Relaxed structures from a DFT study of the etch step *NbOF + *F → NbOF2(g) (the Nb is an adatom, and takes F from the terrace) on Nb(110) with 3.3 F per nm² on its terrace

They can include metastable forms and reference structures, such as a clean host or a free molecule. Learned potentials proposed many of the starting structures, and made any amorphous part.

A slab (F5Nb65O), relaxed in r2SCAN+rVV10 with the first 32 atoms held:
71
Lattice="11.4108 0 0 -3.8036 10.7582 0 0 0 22.5" pbc="T T F"
Nb 0.951 1.345 6
Nb 3.804 1.345 6
Nb 6.656 1.345 6
Nb 9.509 1.345 6
Nb 0 4.034 6
Nb 2.853 4.034 6
Nb 5.705 4.034 6
Nb 8.558 4.034 6
Nb -0.951 6.724 6
Nb 1.902 6.724 6
Nb 4.755 6.724 6
Nb 7.607 6.724 6
Nb -1.902 9.413 6
Nb 0.951 9.413 6
Nb 3.804 9.413 6
Nb 6.656 9.413 6
Nb 0 0 8.329
Nb 2.853 0 8.329
Nb 5.705 0 8.329
Nb 8.558 0 8.329
Nb -0.951 2.69 8.329
Nb 1.902 2.69 8.329
Nb 4.755 2.69 8.329
Nb 7.607 2.69 8.329
Nb -1.902 5.379 8.329
Nb 0.951 5.379 8.329
Nb 3.804 5.379 8.329
Nb 6.656 5.379 8.329
Nb -2.853 8.069 8.329
Nb 0 8.069 8.329
Nb 2.853 8.069 8.329
Nb 5.705 8.069 8.329
Nb 0.024 4.043 10.64
Nb 5.675 3.973 10.598
Nb 4.721 6.721 10.618
Nb 7.641 6.749 10.614
Nb 6.703 9.44 10.61
Nb 3.776 9.454 10.642
Nb 0.983 1.34 10.658
Nb 3.789 1.335 10.675
Nb 6.651 1.333 10.664
Nb 9.539 1.341 10.69
Nb 2.834 4.041 10.678
Nb 8.605 4.005 10.687
Nb -0.973 6.725 10.685
Nb 1.863 6.757 10.708
Nb -1.911 9.399 10.651
Nb 0.91 9.421 10.68
Nb 6.604 5.258 12.698
Nb 5.642 8.121 12.804
Nb 5.683 0.028 12.896
Nb 1.933 2.727 12.917
Nb -0.122 8.116 12.943
Nb -3.72 10.647 12.915
Nb 8.518 0.08 12.95
Nb 7.602 2.623 12.984
Nb -0.795 2.66 12.962
Nb 4.774 2.677 13.012
Nb -1.865 5.308 12.99
Nb 0.918 5.396 12.96
Nb 3.899 5.417 12.975
Nb 2.794 8.169 13.016
Nb -1.029 10.718 13.011
Nb 8.509 7.999 13.135
O 4.26 7.088 14.24
F 10.071 0.94 14.284
F 9.102 3.552 14.323
F 1.337 7.077 14.315
F 3.357 1.632 14.36
Nb 6.188 6.662 14.795
F 8.078 7.314 15.205

A slab (F5Nb65O), relaxed in r2SCAN+rVV10 with the first 32 atoms held:
71
Lattice="11.4108 0 0 -3.8036 10.7582 0 0 0 22.5" pbc="T T F"
Nb 0.951 1.345 6
Nb 3.804 1.345 6
Nb 6.656 1.345 6
Nb 9.509 1.345 6
Nb 0 4.034 6
Nb 2.853 4.034 6
Nb 5.705 4.034 6
Nb 8.558 4.034 6
Nb -0.951 6.724 6
Nb 1.902 6.724 6
Nb 4.755 6.724 6
Nb 7.607 6.724 6
Nb -1.902 9.413 6
Nb 0.951 9.413 6
Nb 3.804 9.413 6
Nb 6.656 9.413 6
Nb 0 0 8.329
Nb 2.853 0 8.329
Nb 5.705 0 8.329
Nb 8.558 0 8.329
Nb -0.951 2.69 8.329
Nb 1.902 2.69 8.329
Nb 4.755 2.69 8.329
Nb 7.607 2.69 8.329
Nb -1.902 5.379 8.329
Nb 0.951 5.379 8.329
Nb 3.804 5.379 8.329
Nb 6.656 5.379 8.329
Nb -2.853 8.069 8.329
Nb 0 8.069 8.329
Nb 2.853 8.069 8.329
Nb 5.705 8.069 8.329
Nb 0.978 1.334 10.638
Nb 6.666 1.34 10.644
Nb 0.005 4.063 10.642
Nb -0.967 6.739 10.643
Nb 4.725 6.723 10.577
Nb -1.888 9.394 10.643
Nb 3.763 9.442 10.616
Nb 6.686 9.435 10.624
Nb 3.805 1.339 10.679
Nb 9.527 1.348 10.682
Nb 2.854 4.042 10.684
Nb 5.711 4.017 10.652
Nb 8.57 4.013 10.696
Nb 7.61 6.707 10.655
Nb 1.88 6.761 10.711
Nb 0.937 9.412 10.693
Nb 5.662 8.159 12.725
Nb 5.744 0.024 12.886
Nb 8.542 0.03 12.945
Nb 4.873 2.638 12.946
Nb -0.845 2.663 12.941
Nb -1.835 5.35 12.937
Nb 0.849 5.413 12.905
Nb -0.092 8.055 12.92
Nb -3.679 10.716 12.901
Nb 1.859 2.712 12.962
Nb 7.602 2.663 12.984
Nb 3.854 5.393 12.976
Nb 6.641 5.37 12.963
Nb 8.448 8.019 13.041
Nb -0.994 10.749 12.99
Nb 2.806 8.188 13.152
O 6.909 7.031 14.243
F 10.022 1.005 14.293
F 3.372 1.74 14.315
F 8.149 4.339 14.328
F 2.32 4.428 14.284
Nb 4.917 7.038 14.812
F 3.123 7.85 15.294

A slab (F5Nb65O), relaxed in r2SCAN+rVV10 with the first 32 atoms held:
71
Lattice="11.4108 0 0 -3.8036 10.7582 0 0 0 22.5" pbc="T T F"
Nb 0.951 1.345 6
Nb 3.804 1.345 6
Nb 6.656 1.345 6
Nb 9.509 1.345 6
Nb 0 4.034 6
Nb 2.853 4.034 6
Nb 5.705 4.034 6
Nb 8.558 4.034 6
Nb -0.951 6.724 6
Nb 1.902 6.724 6
Nb 4.755 6.724 6
Nb 7.607 6.724 6
Nb -1.902 9.413 6
Nb 0.951 9.413 6
Nb 3.804 9.413 6
Nb 6.656 9.413 6
Nb 0 0 8.329
Nb 2.853 0 8.329
Nb 5.705 0 8.329
Nb 8.558 0 8.329
Nb -0.951 2.69 8.329
Nb 1.902 2.69 8.329
Nb 4.755 2.69 8.329
Nb 7.607 2.69 8.329
Nb -1.902 5.379 8.329
Nb 0.951 5.379 8.329
Nb 3.804 5.379 8.329
Nb 6.656 5.379 8.329
Nb -2.853 8.069 8.329
Nb 0 8.069 8.329
Nb 2.853 8.069 8.329
Nb 5.705 8.069 8.329
Nb 5.683 3.99 10.589
Nb 4.717 6.7 10.605
Nb 7.635 6.731 10.614
Nb 3.78 9.451 10.627
Nb 6.711 9.458 10.617
Nb 3.78 1.348 10.672
Nb 6.646 1.335 10.657
Nb 0.967 1.352 10.666
Nb 9.529 1.351 10.702
Nb 0.015 4.041 10.658
Nb 8.593 4.005 10.692
Nb 2.835 4.053 10.689
Nb -0.939 6.71 10.677
Nb 1.896 6.741 10.714
Nb -1.912 9.399 10.651
Nb 0.915 9.412 10.668
Nb 5.667 8.215 12.709
Nb 6.632 5.354 12.793
Nb 1.923 2.728 12.921
Nb -0.073 8.072 12.928
Nb 1.907 10.747 12.861
Nb 8.517 0.088 12.986
Nb -0.81 2.667 13.007
Nb 4.767 2.748 12.957
Nb 7.59 2.652 12.954
Nb -1.879 5.331 13.033
Nb 0.948 5.369 12.978
Nb 8.52 8.006 13.005
Nb 2.803 8.196 12.991
Nb -3.722 10.708 12.963
Nb -1.012 10.722 12.986
Nb 3.925 5.424 13.068
F 10.035 0.964 14.339
F 3.422 1.626 14.313
F 9.036 3.553 14.335
O 7.989 6.332 14.262
F 1.435 7.069 14.323
Nb 6.076 6.832 14.797
F 4.176 6.151 15.151

A slab (F3Nb64), relaxed in r2SCAN+rVV10 with the first 32 atoms held:
67
Lattice="11.4108 0 0 -3.8036 10.7582 0 0 0 22.5" pbc="T T F"
Nb 0.951 1.345 6
Nb 3.804 1.345 6
Nb 6.656 1.345 6
Nb 9.509 1.345 6
Nb 0 4.034 6
Nb 2.853 4.034 6
Nb 5.705 4.034 6
Nb 8.558 4.034 6
Nb -0.951 6.724 6
Nb 1.902 6.724 6
Nb 4.755 6.724 6
Nb 7.607 6.724 6
Nb -1.902 9.413 6
Nb 0.951 9.413 6
Nb 3.804 9.413 6
Nb 6.656 9.413 6
Nb 0 0 8.329
Nb 2.853 0 8.329
Nb 5.705 0 8.329
Nb 8.558 0 8.329
Nb -0.951 2.69 8.329
Nb 1.902 2.69 8.329
Nb 4.755 2.69 8.329
Nb 7.607 2.69 8.329
Nb -1.902 5.379 8.329
Nb 0.951 5.379 8.329
Nb 3.804 5.379 8.329
Nb 6.656 5.379 8.329
Nb -2.853 8.069 8.329
Nb 0 8.069 8.329
Nb 2.853 8.069 8.329
Nb 5.705 8.069 8.329
Nb 5.694 4.05 10.65
Nb -0.953 6.722 10.634
Nb 1.879 6.736 10.646
Nb 4.743 6.736 10.63
Nb -1.883 9.392 10.634
Nb 3.808 9.413 10.633
Nb 0.968 1.331 10.687
Nb 3.805 1.35 10.693
Nb 6.651 1.344 10.676
Nb 9.522 1.341 10.714
Nb -0.007 4.037 10.654
Nb 2.825 4.041 10.661
Nb 8.558 4.027 10.702
Nb 7.619 6.712 10.671
Nb 0.946 9.421 10.66
Nb 6.688 9.406 10.667
Nb 3.746 5.42 12.846
Nb 5.711 8.073 12.845
Nb 1.874 2.712 12.921
Nb 7.488 2.745 12.94
Nb 0.883 5.372 12.875
Nb 6.552 5.409 12.87
Nb -2.788 8.047 12.897
Nb -0.003 8.052 12.892
Nb 2.866 8.107 12.872
Nb -3.684 10.692 12.915
Nb 1.998 10.729 12.874
Nb 4.784 10.74 12.945
Nb -0.881 2.658 12.983
Nb 4.744 2.74 12.964
Nb 9.505 5.365 12.964
Nb -0.924 10.728 12.97
F 10.029 0.952 14.297
F 3.358 1.648 14.317
F 9.004 3.632 14.31

A slab (F5Nb65O), relaxed in r2SCAN+rVV10 with the first 32 atoms held:
71
Lattice="11.4108 0 0 -3.8036 10.7582 0 0 0 22.5" pbc="T T F"
Nb 0.951 1.345 6
Nb 3.804 1.345 6
Nb 6.656 1.345 6
Nb 9.509 1.345 6
Nb 0 4.034 6
Nb 2.853 4.034 6
Nb 5.705 4.034 6
Nb 8.558 4.034 6
Nb -0.951 6.724 6
Nb 1.902 6.724 6
Nb 4.755 6.724 6
Nb 7.607 6.724 6
Nb -1.902 9.413 6
Nb 0.951 9.413 6
Nb 3.804 9.413 6
Nb 6.656 9.413 6
Nb 0 0 8.329
Nb 2.853 0 8.329
Nb 5.705 0 8.329
Nb 8.558 0 8.329
Nb -0.951 2.69 8.329
Nb 1.902 2.69 8.329
Nb 4.755 2.69 8.329
Nb 7.607 2.69 8.329
Nb -1.902 5.379 8.329
Nb 0.951 5.379 8.329
Nb 3.804 5.379 8.329
Nb 6.656 5.379 8.329
Nb -2.853 8.069 8.329
Nb 0 8.069 8.329
Nb 2.853 8.069 8.329
Nb 5.705 8.069 8.329
Nb 2.831 4.04 10.617
Nb 8.544 4.049 10.637
Nb 1.857 6.765 10.643
Nb 4.75 6.764 10.623
Nb 0.96 9.412 10.611
Nb 3.818 9.421 10.646
Nb 6.673 9.41 10.621
Nb 0.954 1.345 10.679
Nb 3.802 1.316 10.666
Nb 6.666 1.33 10.684
Nb 9.524 1.365 10.662
Nb 5.701 4.031 10.671
Nb -0.014 4.057 10.716
Nb -0.956 6.713 10.714
Nb 7.604 6.718 10.668
Nb -1.906 9.4 10.662
Nb 3.768 5.517 12.727
Nb -0.837 10.661 12.847
Nb 4.87 10.696 12.844
Nb 7.692 2.696 12.923
Nb 10.386 2.757 12.919
Nb 2.824 8.136 12.889
Nb 5.743 8.092 12.922
Nb 8.47 8.084 12.929
Nb 1.94 2.676 13.011
Nb 4.748 2.704 12.953
Nb 6.537 5.337 13.032
Nb 9.419 5.366 12.976
Nb -0.026 8.127 12.968
Nb 1.94 10.707 12.965
Nb 7.585 10.751 12.971
Nb 1.03 5.393 13.172
F 0.434 1.663 14.301
F 6.281 1.655 14.289
O 4.9 4.341 14.275
F -1.388 7.024 14.313
Nb 3.044 4.149 15
F 1.283 5.22 15.246
F 2.82 3.392 16.726

A slab (F5Nb65O), relaxed in r2SCAN+rVV10 with the first 32 atoms held:
71
Lattice="11.4108 0 0 -3.8036 10.7582 0 0 0 22.5" pbc="T T F"
Nb 0.951 1.345 6
Nb 3.804 1.345 6
Nb 6.656 1.345 6
Nb 9.509 1.345 6
Nb 0 4.034 6
Nb 2.853 4.034 6
Nb 5.705 4.034 6
Nb 8.558 4.034 6
Nb -0.951 6.724 6
Nb 1.902 6.724 6
Nb 4.755 6.724 6
Nb 7.607 6.724 6
Nb -1.902 9.413 6
Nb 0.951 9.413 6
Nb 3.804 9.413 6
Nb 6.656 9.413 6
Nb 0 0 8.329
Nb 2.853 0 8.329
Nb 5.705 0 8.329
Nb 8.558 0 8.329
Nb -0.951 2.69 8.329
Nb 1.902 2.69 8.329
Nb 4.755 2.69 8.329
Nb 7.607 2.69 8.329
Nb -1.902 5.379 8.329
Nb 0.951 5.379 8.329
Nb 3.804 5.379 8.329
Nb 6.656 5.379 8.329
Nb -2.853 8.069 8.329
Nb 0 8.069 8.329
Nb 2.853 8.069 8.329
Nb 5.705 8.069 8.329
Nb 9.531 1.362 10.649
Nb 2.825 4.048 10.618
Nb 8.546 4.038 10.646
Nb 1.859 6.757 10.618
Nb 4.754 6.757 10.619
Nb 0.943 9.424 10.636
Nb 6.69 9.4 10.636
Nb 0.955 1.35 10.678
Nb 3.787 1.336 10.673
Nb 6.66 1.33 10.7
Nb 5.694 4.036 10.675
Nb -0.009 4.06 10.712
Nb -0.941 6.708 10.679
Nb 7.624 6.696 10.655
Nb -1.901 9.401 10.659
Nb 3.817 9.419 10.688
Nb 3.747 5.541 12.733
Nb 7.668 2.653 12.911
Nb 10.371 2.711 12.9
Nb 9.441 5.353 12.897
Nb 5.853 8.01 12.867
Nb 8.547 8.017 12.9
Nb 0.002 8.122 12.874
Nb 2.799 8.129 12.944
Nb -0.884 10.724 12.882
Nb 4.898 10.692 12.92
Nb 1.916 2.695 13.015
Nb 4.702 2.722 12.954
Nb -3.784 10.735 12.984
Nb 1.903 10.754 12.974
Nb 6.521 5.33 13.055
Nb 0.974 5.478 13.192
F 0.391 1.68 14.311
F 6.205 1.724 14.291
O 4.877 4.358 14.28
F 3.446 9.815 14.315
Nb 3.016 4.173 15.002
F 1.248 5.205 15.261
F 2.85 3.409 16.733

A slab (F5Nb65O), relaxed in r2SCAN+rVV10 with the first 32 atoms held:
71
Lattice="11.4108 0 0 -3.8036 10.7582 0 0 0 22.5" pbc="T T F"
Nb 0.951 1.345 6
Nb 3.804 1.345 6
Nb 6.656 1.345 6
Nb 9.509 1.345 6
Nb 0 4.034 6
Nb 2.853 4.034 6
Nb 5.705 4.034 6
Nb 8.558 4.034 6
Nb -0.951 6.724 6
Nb 1.902 6.724 6
Nb 4.755 6.724 6
Nb 7.607 6.724 6
Nb -1.902 9.413 6
Nb 0.951 9.413 6
Nb 3.804 9.413 6
Nb 6.656 9.413 6
Nb 0 0 8.329
Nb 2.853 0 8.329
Nb 5.705 0 8.329
Nb 8.558 0 8.329
Nb -0.951 2.69 8.329
Nb 1.902 2.69 8.329
Nb 4.755 2.69 8.329
Nb 7.607 2.69 8.329
Nb -1.902 5.379 8.329
Nb 0.951 5.379 8.329
Nb 3.804 5.379 8.329
Nb 6.656 5.379 8.329
Nb -2.853 8.069 8.329
Nb 0 8.069 8.329
Nb 2.853 8.069 8.329
Nb 5.705 8.069 8.329
Nb 9.531 1.356 10.639
Nb 2.826 4.042 10.605
Nb 1.842 6.76 10.628
Nb 4.754 6.763 10.618
Nb 0.966 9.412 10.635
Nb 6.659 9.41 10.631
Nb 0.953 1.338 10.671
Nb 3.815 1.316 10.662
Nb 6.678 1.33 10.68
Nb -0.015 4.047 10.721
Nb 5.702 4.035 10.653
Nb 8.543 4.042 10.655
Nb -0.959 6.71 10.718
Nb 7.606 6.728 10.671
Nb -1.902 9.403 10.681
Nb 3.814 9.417 10.669
Nb 3.763 5.521 12.704
Nb 4.77 2.722 12.904
Nb 7.721 2.662 12.883
Nb 10.35 2.745 12.874
Nb 5.744 8.072 12.931
Nb 8.459 8.072 12.914
Nb -0.828 10.698 12.91
Nb 1.926 10.723 12.893
Nb 7.606 10.728 12.939
Nb 8.608 0.003 12.97
Nb 1.968 2.666 13.021
Nb 6.559 5.357 13.023
Nb 9.439 5.392 12.99
Nb -0.022 8.127 12.976
Nb 2.821 8.093 12.963
Nb 1.027 5.399 13.174
O 4.914 4.34 14.242
F 1.442 0.91 14.273
F -1.418 7.06 14.328
F 4.266 9.092 14.328
Nb 3.051 4.16 14.991
F 1.326 5.255 15.263
F 2.866 3.23 16.635
